Relaxed structures from a DFT study of Al on Si's site at the C core of the Lomer edge dislocation in SiC (F-43m)

They can include metastable forms and reference structures, such as a clean host or a free molecule. Learned potentials proposed many of the starting structures, and made any amorphous part.

The defect in the dipole's cell (AlC280Si279, charge +1), relaxed in r2SCAN:
560
Lattice="15.3561 -15.482 -1.5404 15.3562 15.482 1.5401 0 0 12.3218" pbc="T T T"
Si 15.324 -13.82 0
C 16.974 -12.725 0
C 13.937 -12.65 0
Si 15.75 -9.395 0
Si 18.828 -9.445 0
Si 12.746 -9.309 0
Si 9.734 -9.195 0
C 20.432 -8.357 0
C 14.283 -8.257 0
C 17.316 -8.304 0
C 8.188 -8.19 0
C 11.275 -8.201 0
Si 6.648 -5.157 0
Si 9.726 -5.157 0
Si 12.736 -5.068 0
Si 15.731 -4.988 0
Si 18.817 -4.955 0
Si 21.963 -4.891 -0.001
Si 25.123 -4.891 0
C 8.187 -4.174 0
C 5.177 -4.056 0
C 11.198 -4.056 0
C 14.166 -3.904 0
C 17.216 -3.86 0
C 20.337 -3.798 -0.001
C 26.749 -3.8 0
C 23.542 -3.702 -0.001
Si 7.037 -1.038 0
Si 9.337 -1.038 0
Si 4.175 -0.677 0
Si 12.198 -0.677 0
Si 1.122 -0.583 0
Si 15.249 -0.583 0
Si 18.35 -0.519 0
Si 28.726 -0.514 0.002
Si 21.521 -0.39 0.003
Si 25.537 -0.4 -0.006
C 15.06 -14.907 1.54
Si 14.079 -11.558 1.539
Si 17.125 -11.632 1.54
C 18.76 -10.562 1.54
C 15.668 -10.487 1.541
C 12.693 -10.355 1.549
Si 8.188 -7.176 1.54
Si 11.275 -7.18 1.541
Si 14.29 -7.191 1.541
Si 17.325 -7.194 1.54
Si 20.434 -7.21 1.54
Si 23.544 -7.216 1.54
C 6.64 -6.173 1.541
C 9.735 -6.173 1.541
C 12.78 -6.114 1.541
C 15.79 -6.079 1.541
C 18.867 -6.078 1.54
C 21.988 -6.041 1.54
Si 8.187 -3.171 1.54
Si 5.249 -3.014 1.54
Si 11.124 -3.014 1.54
Si 14.04 -2.82 1.54
Si 17.092 -2.761 1.54
Si 20.244 -2.682 1.54
Si 26.838 -2.682 1.54
Si 23.54 -2.557 1.54
C 6.77 -2.047 1.54
C 9.603 -2.047 1.54
C 3.927 -1.758 1.54
C 12.446 -1.757 1.54
C 15.465 -1.67 1.54
C 18.558 -1.614 1.54
C 28.522 -1.613 1.54
C 21.762 -1.494 1.54
C 25.311 -1.499 1.54
Si 6.234 1.434 1.54
Si 10.142 1.434 1.54
Si 3.05 1.597 1.54
Si 13.328 1.596 1.54
Si 16.417 1.661 1.54
Si 19.436 1.753 1.54
Si 27.66 1.782 1.54
Si 22.272 2.14 1.54
Al 24.895 2.083 1.54
C 8.189 2.406 1.54
C 4.78 2.654 1.54
C 11.598 2.653 1.54
C 14.766 2.755 1.54
C 17.819 2.826 1.54
C 20.699 3.044 1.54
C 26.468 3.114 1.54
C 23.529 3.358 1.54
Si 6.622 5.94 1.54
Si 9.754 5.94 1.54
Si 12.905 6.035 1.54
Si 15.984 6.084 1.54
Si 18.991 6.17 1.54
Si 22.001 6.286 1.54
C 8.188 7.106 1.54
C 11.301 7.124 1.54
C 14.419 7.174 1.54
C 17.453 7.219 1.54
C 20.458 7.28 1.54
Si 18.995 10.414 1.54
Si 12.914 10.526 1.54
Si 15.999 10.493 1.54
C 14.514 11.621 1.54
C 17.564 11.577 1.54
Si 15.311 -13.82 3.079
C 13.91 -12.653 3.079
C 16.964 -12.726 3.08
Si 15.749 -9.395 3.081
Si 18.827 -9.445 3.081
Si 12.746 -9.306 3.083
Si 9.732 -9.194 3.079
C 20.432 -8.357 3.081
C 14.283 -8.256 3.084
C 17.315 -8.305 3.081
C 8.188 -8.188 3.082
C 11.274 -8.2 3.083
Si 6.648 -5.157 3.081
Si 9.726 -5.157 3.08
Si 12.736 -5.068 3.081
Si 15.731 -4.988 3.081
Si 18.817 -4.955 3.081
Si 21.963 -4.891 3.081
Si 25.123 -4.891 3.081
C 8.187 -4.174 3.081
C 5.176 -4.056 3.081
C 11.197 -4.056 3.081
C 14.166 -3.904 3.081
C 17.216 -3.86 3.081
C 20.337 -3.798 3.081
C 26.749 -3.8 3.081
C 23.542 -3.702 3.081
Si 7.037 -1.038 3.08
Si 9.337 -1.037 3.08
Si 4.175 -0.677 3.081
Si 12.198 -0.676 3.08
Si 1.122 -0.583 3.081
Si 15.249 -0.583 3.08
Si 18.35 -0.519 3.08
Si 28.726 -0.514 3.078
Si 21.521 -0.39 3.077
Si 25.537 -0.4 3.086
C 5.894 0.377 3.08
C 10.48 0.377 3.08
C 2.795 0.514 3.08
C 13.579 0.514 3.08
C 16.667 0.575 3.08
C 19.765 0.667 3.08
C 27.308 0.674 3.077
C 22.762 1.005 3.101
Si 8.188 3.573 3.081
Si 4.907 3.759 3.08
Si 11.469 3.758 3.08
Si 14.609 3.848 3.08
Si 17.657 3.917 3.08
Si 20.608 4.117 3.078
Si 26.497 4.125 3.068
Si 23.548 4.309 3.065
C 6.597 4.78 3.081
C 9.78 4.779 3.08
C 12.974 4.918 3.081
C 16.069 4.99 3.08
C 19.052 5.111 3.08
C 22.011 5.282 3.086
C 25.08 5.282 3.083
Si 11.298 8.271 3.08
Si 14.408 8.285 3.08
Si 17.443 8.289 3.08
Si 20.457 8.302 3.081
C 9.743 9.44 3.081
C 12.865 9.402 3.081
C 15.942 9.4 3.081
C 18.951 9.367 3.081
Si 14.635 12.723 3.08
Si 17.689 12.662 3.081
C 16.263 13.812 3.081
C 24.275 0.959 3.168
C 15.06 -14.907 4.62
Si 14.073 -11.563 4.62
Si 17.121 -11.633 4.62
C 18.757 -10.563 4.621
C 15.662 -10.49 4.621
C 12.678 -10.37 4.621
Si 8.188 -7.174 4.621
Si 11.274 -7.178 4.621
Si 14.29 -7.19 4.622
Si 17.324 -7.194 4.621
Si 20.433 -7.21 4.621
Si 23.544 -7.216 4.621
C 6.639 -6.172 4.622
C 9.735 -6.171 4.622
C 12.78 -6.113 4.622
C 15.79 -6.079 4.622
C 18.867 -6.078 4.622
C 21.988 -6.041 4.621
Si 8.187 -3.171 4.621
Si 5.249 -3.013 4.621
Si 11.124 -3.013 4.621
Si 14.041 -2.82 4.621
Si 17.094 -2.76 4.621
Si 20.248 -2.679 4.622
Si 26.842 -2.684 4.624
Si 23.544 -2.556 4.623
C 6.77 -2.046 4.621
C 9.603 -2.046 4.621
C 3.927 -1.757 4.621
C 12.447 -1.756 4.621
C 15.466 -1.669 4.621
C 18.56 -1.613 4.621
C 28.525 -1.613 4.62
C 21.768 -1.49 4.622
C 25.322 -1.506 4.63
Si 6.232 1.434 4.621
Si 10.142 1.434 4.621
Si 3.045 1.597 4.621
Si 13.329 1.596 4.621
Si 16.417 1.66 4.621
Si 19.434 1.755 4.62
Si 27.646 1.758 4.617
Si 22.247 2.122 4.621
Si 24.835 2.121 4.606
C 8.188 2.407 4.621
C 4.777 2.654 4.621
C 11.598 2.653 4.621
C 14.766 2.755 4.621
C 17.819 2.827 4.62
C 20.695 3.052 4.618
C 26.388 3.056 4.615
C 23.541 3.336 4.616
Si 6.622 5.94 4.621
Si 9.754 5.94 4.621
Si 12.905 6.035 4.621
Si 15.984 6.084 4.62
Si 18.992 6.169 4.62
Si 22 6.289 4.621
C 8.188 7.106 4.621
C 11.3 7.124 4.621
C 14.419 7.174 4.621
C 17.453 7.219 4.621
C 20.457 7.281 4.623
Si 18.995 10.414 4.621
Si 12.914 10.526 4.621
Si 15.999 10.493 4.621
C 14.514 11.621 4.621
C 17.564 11.577 4.621
Si 15.311 -13.821 6.161
C 13.91 -12.654 6.161
C 16.963 -12.726 6.161
Si 15.746 -9.397 6.161
Si 18.826 -9.446 6.161
Si 12.739 -9.313 6.161
Si 9.731 -9.196 6.161
C 20.431 -8.357 6.161
C 14.277 -8.261 6.161
C 17.312 -8.306 6.161
C 8.187 -8.19 6.161
C 11.272 -8.202 6.161
Si 6.648 -5.155 6.161
Si 9.726 -5.155 6.161
Si 12.736 -5.066 6.161
Si 15.732 -4.986 6.161
Si 18.818 -4.954 6.161
Si 21.964 -4.89 6.162
Si 25.124 -4.891 6.162
C 8.187 -4.173 6.161
C 5.176 -4.056 6.161
C 11.198 -4.055 6.161
C 14.166 -3.903 6.161
C 17.217 -3.859 6.161
C 20.339 -3.796 6.162
C 26.751 -3.801 6.164
C 23.543 -3.701 6.162
Si 7.037 -1.037 6.161
Si 9.337 -1.037 6.161
Si 4.174 -0.676 6.161
Si 12.198 -0.676 6.161
Si 1.122 -0.583 6.161
Si 15.25 -0.583 6.161
Si 18.354 -0.518 6.161
Si 28.73 -0.517 6.16
Si 21.538 -0.379 6.158
Si 25.546 -0.381 6.158
C 5.894 0.377 6.161
C 10.48 0.377 6.161
C 2.794 0.514 6.161
C 13.579 0.515 6.161
C 16.669 0.575 6.161
C 19.769 0.671 6.16
C 27.314 0.671 6.16
C 22.756 1.04 6.161
C 24.323 1.036 6.163
Si 8.187 3.573 6.161
Si 4.905 3.759 6.161
Si 11.469 3.758 6.161
Si 14.609 3.848 6.161
Si 17.657 3.917 6.161
Si 20.604 4.113 6.161
Si 26.482 4.113 6.157
Si 23.544 4.308 6.158
C 6.595 4.779 6.161
C 9.78 4.779 6.161
C 12.974 4.918 6.161
C 16.069 4.99 6.161
C 19.052 5.11 6.161
C 22.011 5.276 6.161
C 25.075 5.277 6.161
Si 11.298 8.271 6.161
Si 14.408 8.285 6.161
Si 17.443 8.289 6.161
Si 20.456 8.304 6.162
C 9.743 9.44 6.161
C 12.865 9.402 6.161
C 15.942 9.4 6.161
C 18.951 9.368 6.162
Si 14.636 12.723 6.16
Si 17.689 12.662 6.161
C 16.263 13.812 6.161
C 15.06 -14.907 7.702
Si 14.073 -11.563 7.702
Si 17.121 -11.633 7.701
C 18.757 -10.563 7.701
C 15.662 -10.49 7.701
C 12.678 -10.37 7.701
Si 8.188 -7.174 7.701
Si 11.275 -7.178 7.701
Si 14.29 -7.19 7.7
Si 17.324 -7.194 7.701
Si 20.433 -7.21 7.701
Si 23.544 -7.216 7.701
C 6.639 -6.172 7.701
C 9.735 -6.171 7.7
C 12.78 -6.113 7.7
C 15.79 -6.079 7.7
C 18.867 -6.078 7.701
C 21.988 -6.042 7.701
Si 8.187 -3.171 7.701
Si 5.249 -3.013 7.701
Si 11.124 -3.013 7.701
Si 14.041 -2.819 7.701
Si 17.095 -2.759 7.701
Si 20.25 -2.675 7.701
Si 26.838 -2.678 7.701
Si 23.544 -2.551 7.701
C 6.77 -2.046 7.701
C 9.603 -2.046 7.701
C 3.927 -1.757 7.701
C 12.447 -1.756 7.701
C 15.467 -1.669 7.701
C 18.561 -1.612 7.701
C 28.525 -1.613 7.701
C 21.771 -1.484 7.701
C 25.316 -1.487 7.701
Si 6.231 1.434 7.701
Si 10.142 1.434 7.701
Si 3.044 1.597 7.701
Si 13.329 1.596 7.701
Si 16.418 1.66 7.701
Si 19.436 1.756 7.701
Si 27.649 1.756 7.701
Si 22.25 2.114 7.701
Si 24.837 2.117 7.701
C 8.187 2.407 7.701
C 4.776 2.654 7.701
C 11.598 2.653 7.701
C 14.766 2.755 7.701
C 17.819 2.827 7.701
C 20.698 3.051 7.701
C 26.388 3.053 7.701
C 23.542 3.334 7.701
Si 6.621 5.94 7.701
Si 9.754 5.939 7.701
Si 12.905 6.035 7.701
Si 15.984 6.084 7.701
Si 18.991 6.169 7.701
Si 22 6.286 7.701
C 8.187 7.105 7.701
C 11.3 7.124 7.701
C 14.419 7.174 7.701
C 17.453 7.219 7.701
C 20.459 7.279 7.701
Si 18.994 10.415 7.701
Si 12.915 10.525 7.702
Si 15.999 10.494 7.701
C 14.514 11.621 7.701
C 17.564 11.578 7.701
Si 15.311 -13.82 9.243
C 13.91 -12.653 9.243
C 16.964 -12.726 9.242
Si 15.749 -9.395 9.241
Si 18.827 -9.445 9.241
Si 12.746 -9.306 9.239
Si 9.732 -9.194 9.243
C 20.432 -8.357 9.241
C 14.283 -8.256 9.238
C 17.315 -8.305 9.241
C 8.188 -8.188 9.24
C 11.274 -8.2 9.239
Si 6.648 -5.157 9.241
Si 9.726 -5.157 9.241
Si 12.736 -5.068 9.241
Si 15.732 -4.987 9.241
Si 18.818 -4.954 9.241
Si 21.964 -4.89 9.24
Si 25.124 -4.891 9.24
C 8.187 -4.174 9.241
C 5.176 -4.056 9.241
C 11.198 -4.056 9.241
C 14.166 -3.904 9.241
C 17.217 -3.86 9.241
C 20.339 -3.796 9.24
C 26.751 -3.801 9.239
C 23.543 -3.701 9.24
Si 7.037 -1.037 9.242
Si 9.337 -1.037 9.242
Si 4.175 -0.676 9.242
Si 12.198 -0.676 9.242
Si 1.122 -0.583 9.242
Si 15.25 -0.583 9.241
Si 18.354 -0.518 9.242
Si 28.73 -0.517 9.242
Si 21.538 -0.379 9.244
Si 25.546 -0.381 9.244
C 5.894 0.377 9.242
C 10.48 0.377 9.242
C 2.794 0.514 9.242
C 13.579 0.514 9.242
C 16.669 0.575 9.241
C 19.769 0.671 9.242
C 27.314 0.671 9.242
C 22.756 1.041 9.241
C 24.323 1.036 9.239
Si 8.187 3.573 9.242
Si 4.905 3.759 9.242
Si 11.469 3.758 9.242
Si 14.609 3.848 9.242
Si 17.657 3.917 9.242
Si 20.604 4.113 9.241
Si 26.482 4.113 9.245
Si 23.544 4.308 9.244
C 6.595 4.779 9.242
C 9.78 4.779 9.241
C 12.974 4.918 9.241
C 16.069 4.99 9.241
C 19.052 5.11 9.242
C 22.011 5.276 9.241
C 25.075 5.277 9.242
Si 11.298 8.271 9.241
Si 14.408 8.285 9.241
Si 17.443 8.289 9.241
Si 20.456 8.303 9.241
C 9.743 9.439 9.241
C 12.866 9.4 9.241
C 15.942 9.4 9.241
C 18.951 9.368 9.241
Si 14.636 12.722 9.242
Si 17.689 12.662 9.241
C 16.263 13.813 9.242
C 15.06 -14.907 10.782
Si 14.079 -11.558 10.782
Si 17.125 -11.632 10.782
C 18.76 -10.562 10.781
C 15.668 -10.487 10.781
C 12.693 -10.355 10.773
Si 8.188 -7.176 10.782
Si 11.275 -7.18 10.781
Si 14.29 -7.191 10.781
Si 17.325 -7.194 10.781
Si 20.434 -7.21 10.781
Si 23.544 -7.216 10.781
C 6.64 -6.173 10.781
C 9.735 -6.173 10.781
C 12.781 -6.114 10.781
C 15.791 -6.079 10.781
C 18.867 -6.078 10.781
C 21.988 -6.041 10.781
Si 8.187 -3.171 10.782
Si 5.249 -3.014 10.782
Si 11.124 -3.014 10.782
Si 14.04 -2.82 10.782
Si 17.094 -2.76 10.781
Si 20.248 -2.679 10.781
Si 26.842 -2.684 10.778
Si 23.544 -2.556 10.78
C 6.77 -2.047 10.782
C 9.603 -2.046 10.782
C 3.927 -1.758 10.782
C 12.446 -1.757 10.782
C 15.466 -1.67 10.782
C 18.56 -1.613 10.781
C 28.525 -1.613 10.782
C 21.768 -1.49 10.78
C 25.322 -1.506 10.772
Si 6.232 1.434 10.782
Si 10.142 1.434 10.782
Si 3.045 1.597 10.782
Si 13.329 1.596 10.782
Si 16.417 1.66 10.782
Si 19.434 1.755 10.783
Si 27.646 1.758 10.785
Si 22.247 2.122 10.781
Si 24.835 2.121 10.796
C 8.188 2.407 10.782
C 4.777 2.654 10.782
C 11.598 2.653 10.782
C 14.766 2.755 10.782
C 17.819 2.827 10.782
C 20.695 3.052 10.784
C 26.388 3.056 10.787
C 23.541 3.336 10.787
Si 6.622 5.94 10.782
Si 9.754 5.94 10.782
Si 12.905 6.035 10.782
Si 15.984 6.084 10.782
Si 18.992 6.169 10.782
Si 22 6.289 10.781
C 8.188 7.105 10.782
C 11.301 7.124 10.782
C 14.419 7.174 10.782
C 17.453 7.219 10.782
C 20.457 7.281 10.78
Si 18.995 10.414 10.782
Si 12.915 10.525 10.78
Si 15.999 10.493 10.782
C 14.514 11.621 10.782
C 17.564 11.577 10.782
C 24.276 0.959 12.234
C 5.894 0.377 12.322
C 10.48 0.377 12.322
C 2.795 0.514 12.322
C 13.579 0.514 12.322
C 16.667 0.575 12.322
C 19.765 0.667 12.322
C 27.307 0.674 12.325
C 22.762 1.005 12.302
Si 8.188 3.573 12.322
Si 4.907 3.759 12.322
Si 11.469 3.758 12.322
Si 14.609 3.848 12.322
Si 17.657 3.917 12.323
Si 20.608 4.117 12.324
Si 26.497 4.125 12.334
Si 23.548 4.309 12.337
C 6.597 4.779 12.322
C 9.78 4.779 12.322
C 12.974 4.918 12.322
C 16.069 4.99 12.322
C 19.052 5.111 12.323
C 22.011 5.282 12.317
C 25.08 5.282 12.319
Si 11.298 8.271 12.322
Si 14.408 8.286 12.322
Si 17.443 8.289 12.322
Si 20.457 8.302 12.322
C 9.743 9.44 12.322
C 12.865 9.402 12.322
C 15.942 9.4 12.322
C 18.951 9.367 12.322
Si 14.636 12.723 12.322
Si 17.689 12.662 12.322
C 16.264 13.812 12.322
